Relaxed point defects in CoNi3Si4 (P21/m)

Each is one defect in a periodic cell, named by the atoms that it adds and removes. Nearby atoms may have rearranged, and its site needn't be the most stable one. Unless it was free, the lattice is the bulk crystal's, which may come from another functional.

One Co vacancy (Co11Ni36Si48), relaxed in r2SCAN:
95
Lattice="10.2467 0 -0.0023 -5.1233 -9.777 0.0011 0.0299 0 -11.3038" pbc="T T T"
Si -0.838 -7.329 -10.871
Si 4.285 -0.818 -10.872
Si 4.264 -7.425 -10.839
Si -0.838 -4.06 -10.846
Si 4.285 -4.088 -10.847
Si 9.387 -0.723 -10.84
Ni -2.482 -8.962 -10.233
Ni 2.615 -8.962 -10.247
Ni -2.503 -5.697 -10.241
Ni 2.624 -5.704 -10.229
Ni 2.62 -2.45 -10.243
Ni 7.747 -2.443 -10.23
Co 0.053 -8.962 -9.57
Co 5.172 -5.78 -9.571
Co 0.057 -5.72 -9.554
Co 0.048 -2.367 -9.57
Co 5.181 -2.428 -9.555
Si -3.54 -7.363 -8.997
Si 1.619 -7.348 -8.959
Si 1.594 -4.063 -8.978
Si 6.717 -4.084 -8.979
Si 1.583 -0.785 -8.999
Si 6.743 -0.799 -8.96
Si 3.603 -8.962 -8.15
Si -1.631 -8.962 -8.084
Si -1.62 -5.707 -8.08
Si 3.52 -5.719 -8.071
Si 3.503 -2.44 -8.081
Si 8.643 -2.428 -8.072
Ni -0.024 -7.34 -7.399
Ni 5.109 -7.341 -7.388
Ni -0.022 -4.074 -7.402
Ni 5.101 -4.073 -7.403
Ni -0.015 -0.806 -7.387
Ni 5.099 -0.807 -7.4
Ni 2.558 -7.351 -6.754
Ni -2.588 -7.331 -6.75
Ni 2.546 -4.076 -6.752
Ni 7.669 -4.072 -6.753
Ni 2.536 -0.817 -6.752
Ni 7.681 -0.796 -6.755
Si -4.181 -8.962 -6.097
Si 0.946 -8.962 -6.105
Si 0.948 -5.71 -6.106
Si 6.065 -5.697 -6.095
Si 0.941 -2.451 -6.094
Si 6.072 -2.437 -6.107
Si -0.916 -7.336 -5.219
Si 4.214 -7.328 -5.207
Si -0.909 -4.073 -5.213
Si 4.214 -4.074 -5.214
Si 4.207 -0.812 -5.221
Si 9.337 -0.82 -5.208
Ni -2.515 -8.962 -4.561
Ni 2.612 -8.962 -4.57
Ni -2.513 -5.697 -4.558
Ni 2.61 -5.701 -4.557
Ni 2.61 -2.45 -4.559
Ni 7.733 -2.447 -4.558
Ni 0.048 -8.962 -3.918
Ni 5.177 -8.962 -3.919
Ni 0.051 -5.708 -3.923
Ni 5.174 -5.701 -3.905
Ni 0.051 -2.446 -3.904
Ni 5.175 -2.439 -3.924
Si -3.481 -7.338 -3.229
Si 1.643 -7.329 -3.239
Si 1.642 -4.082 -3.229
Si 6.765 -4.065 -3.23
Si 1.643 -0.809 -3.23
Si 6.767 -0.819 -3.241
Si 3.522 -8.962 -2.366
Si -1.584 -5.693 -2.355
Si 3.539 -2.454 -2.356
Si -1.564 -8.962 -2.329
Si 3.572 -5.712 -2.314
Si 8.695 -2.436 -2.315
Co -0.022 -7.304 -1.752
Co 5.101 -0.844 -1.753
Co 5.108 -7.383 -1.735
Co -0.02 -4.098 -1.741
Co 5.104 -4.05 -1.742
Co -0.016 -0.765 -1.734
Ni -2.578 -7.314 -1.069
Ni 2.529 -7.337 -1.07
Ni 2.539 -4.073 -1.064
Ni 7.662 -4.075 -1.065
Ni 2.546 -0.834 -1.07
Ni 7.652 -0.81 -1.071
Si 0.862 -8.962 -0.464
Si 5.987 -5.714 -0.455
Si 0.864 -2.434 -0.454
Si -4.182 -8.962 -0.412
Si 0.888 -5.699 -0.422
Si 6.012 -2.449 -0.423

One Ni vacancy (Co12Ni35Si48), relaxed in r2SCAN:
95
Lattice="10.2467 0 -0.0023 -5.1233 -9.777 0.0011 0.0299 0 -11.3038" pbc="T T T"
Si -0.85 -7.335 -10.868
Si 4.277 -7.334 -10.864
Si -0.847 -4.067 -10.872
Si 4.277 -4.081 -10.873
Si 4.273 -0.813 -10.87
Si 9.4 -0.814 -10.865
Ni -2.5 -8.962 -10.226
Ni 2.62 -8.962 -10.229
Ni -2.502 -5.691 -10.241
Ni 2.619 -5.709 -10.231
Ni 2.621 -2.457 -10.242
Ni 7.743 -2.439 -10.232
Co 5.183 -8.962 -9.555
Co 0.053 -5.698 -9.56
Co 5.177 -5.703 -9.56
Co 0.054 -2.445 -9.558
Co 5.176 -2.449 -9.561
Co 0.047 -8.962 -9.55
Si -3.51 -7.326 -8.965
Si 1.6 -7.335 -8.953
Si 1.606 -4.078 -8.96
Si 6.73 -4.069 -8.961
Si 1.613 -0.822 -8.966
Si 6.724 -0.813 -8.954
Si -1.619 -8.962 -8.052
Si 3.518 -8.962 -8.061
Si -1.612 -5.689 -8.076
Si 3.521 -5.714 -8.06
Si 3.511 -2.459 -8.078
Si 8.644 -2.433 -8.061
Ni 5.121 -7.365 -7.381
Ni -0.033 -7.333 -7.383
Ni -0.019 -4.073 -7.382
Ni 5.104 -4.075 -7.383
Ni -0.002 -0.783 -7.379
Ni 5.09 -0.815 -7.384
Ni -2.576 -7.313 -6.758
Ni 2.547 -0.834 -6.759
Ni 2.538 -7.336 -6.738
Ni 2.541 -4.076 -6.736
Ni 7.664 -4.072 -6.737
Ni 7.662 -0.812 -6.739
Si 0.925 -8.962 -6.085
Si 0.927 -5.712 -6.081
Si 6.064 -5.718 -6.091
Si 0.94 -2.43 -6.09
Si 6.051 -2.435 -6.083
Si -4.064 -8.962 -5.999
Si -0.949 -7.37 -5.177
Si 4.22 -7.341 -5.22
Si -0.923 -4.081 -5.195
Si 4.201 -4.066 -5.196
Si 4.175 -0.778 -5.179
Si 9.343 -0.807 -5.221
Ni 2.609 -8.962 -4.552
Ni 2.611 -5.708 -4.564
Ni 7.735 -2.439 -4.566
Ni -2.521 -5.779 -4.542
Ni 2.603 -2.368 -4.543
Ni 0.078 -8.962 -3.917
Ni 5.146 -8.962 -3.915
Ni 0.047 -5.7 -3.907
Ni 5.181 -5.711 -3.916
Ni 0.058 -2.437 -3.915
Ni 5.171 -2.448 -3.908
Si -3.476 -7.453 -3.26
Si 6.773 -4.092 -3.251
Si 1.647 -0.695 -3.261
Si 1.65 -7.322 -3.232
Si 1.65 -4.055 -3.25
Si 6.773 -0.825 -3.233
Si -1.575 -8.962 -2.395
Si 3.549 -5.701 -2.354
Si 8.673 -2.446 -2.355
Si 3.534 -8.962 -2.323
Si -1.575 -5.709 -2.329
Si 3.549 -2.439 -2.33
Co 5.097 -7.34 -1.752
Co -0.017 -4.066 -1.753
Co 5.106 -4.082 -1.754
Co -0.026 -0.808 -1.751
Co -0.014 -7.337 -1.748
Co 5.109 -0.811 -1.75
Ni -2.586 -7.346 -1.07
Ni 2.533 -7.322 -1.068
Ni 2.535 -4.079 -1.076
Ni 7.658 -4.068 -1.077
Ni 2.537 -0.802 -1.071
Ni 7.656 -0.826 -1.069
Si 6.01 -5.713 -0.452
Si 0.887 -2.435 -0.451
Si -4.243 -8.962 -0.428
Si 0.881 -8.962 -0.434
Si 0.877 -5.698 -0.441
Si 6 -2.449 -0.443

One Si vacancy (Co12Ni36Si47), relaxed in r2SCAN:
95
Lattice="10.2467 0 -0.0023 -5.1233 -9.777 0.0011 0.0299 0 -11.3038" pbc="T T T"
Si -0.861 -7.341 -10.868
Si 4.283 -7.324 -10.86
Si -0.857 -4.086 -10.869
Si 4.267 -4.062 -10.87
Si 4.262 -0.806 -10.869
Si 9.406 -0.824 -10.861
Ni -2.511 -8.962 -10.229
Ni 2.619 -8.962 -10.229
Ni -2.508 -5.714 -10.227
Ni 2.62 -5.705 -10.225
Ni 2.615 -2.433 -10.228
Ni 7.743 -2.442 -10.226
Co 5.173 -8.962 -9.559
Co 0.051 -5.713 -9.555
Co 5.176 -5.682 -9.57
Co 0.053 -2.466 -9.569
Co 5.174 -2.434 -9.556
Co 0.037 -8.962 -9.546
Si 1.612 -7.341 -8.952
Si 1.611 -4.074 -8.953
Si 6.734 -4.073 -8.954
Si 6.735 -0.807 -8.953
Si -3.525 -7.347 -8.92
Si 1.598 -0.8 -8.921
Si 3.526 -8.962 -8.059
Si -1.61 -5.713 -8.058
Si 3.536 -5.703 -8.053
Si 3.514 -2.435 -8.059
Si 8.659 -2.444 -8.054
Si -1.644 -8.962 -8.017
Ni -0.006 -7.346 -7.39
Ni 5.058 -7.345 -7.414
Ni -0.015 -4.081 -7.383
Ni 5.108 -4.067 -7.385
Ni -0.065 -0.803 -7.412
Ni 5.117 -0.801 -7.391
Ni -2.582 -7.3 -6.761
Ni 2.541 -0.848 -6.763
Ni 2.562 -7.336 -6.734
Ni 2.542 -4.071 -6.741
Ni 7.666 -4.076 -6.742
Ni 7.686 -0.812 -6.735
Si 0.962 -8.962 -6.081
Si 6.052 -5.756 -6.119
Si 0.946 -5.721 -6.087
Si 0.929 -2.392 -6.117
Si 6.07 -2.426 -6.088
Si -0.936 -7.366 -5.221
Si 4.307 -7.407 -5.246
Si -0.909 -4.08 -5.21
Si 4.215 -4.067 -5.211
Si 4.188 -0.781 -5.222
Si 9.43 -0.741 -5.247
Ni -2.54 -8.962 -4.55
Ni 2.635 -8.962 -4.55
Ni -2.528 -5.724 -4.567
Ni 2.636 -5.733 -4.566
Ni 2.595 -2.424 -4.568
Ni 7.76 -2.415 -4.568
Ni 0.073 -8.962 -3.904
Ni 5.136 -8.962 -3.853
Ni 0.049 -5.718 -3.918
Ni 5.17 -5.699 -3.921
Ni 0.047 -2.449 -3.92
Ni 5.172 -2.429 -3.919
Si -3.516 -7.364 -3.266
Si 1.64 -4.078 -3.262
Si 6.763 -4.069 -3.263
Si 1.608 -0.784 -3.267
Si 1.65 -7.338 -3.235
Si 6.773 -0.81 -3.237
Si -1.591 -8.962 -2.378
Si -1.588 -5.712 -2.357
Si 3.544 -5.7 -2.354
Si 3.535 -2.435 -2.358
Si 8.667 -2.448 -2.355
Si 3.555 -8.962 -2.311
Co -0.023 -4.084 -1.75
Co 5.101 -4.064 -1.751
Co 5.099 -0.81 -1.75
Co -0.025 -7.338 -1.749
Co 5.099 -7.305 -1.734
Co -0.025 -0.842 -1.732
Ni -2.596 -7.339 -1.085
Ni 2.532 -7.326 -1.064
Ni 2.532 -4.074 -1.082
Ni 7.655 -4.074 -1.083
Ni 2.527 -0.808 -1.086
Ni 7.655 -0.822 -1.065
Si -4.252 -8.962 -0.442
Si 0.876 -8.962 -0.431
Si 0.876 -5.708 -0.436
Si 6.004 -5.692 -0.437
Si 0.88 -2.456 -0.436
Si 5.999 -2.44 -0.437
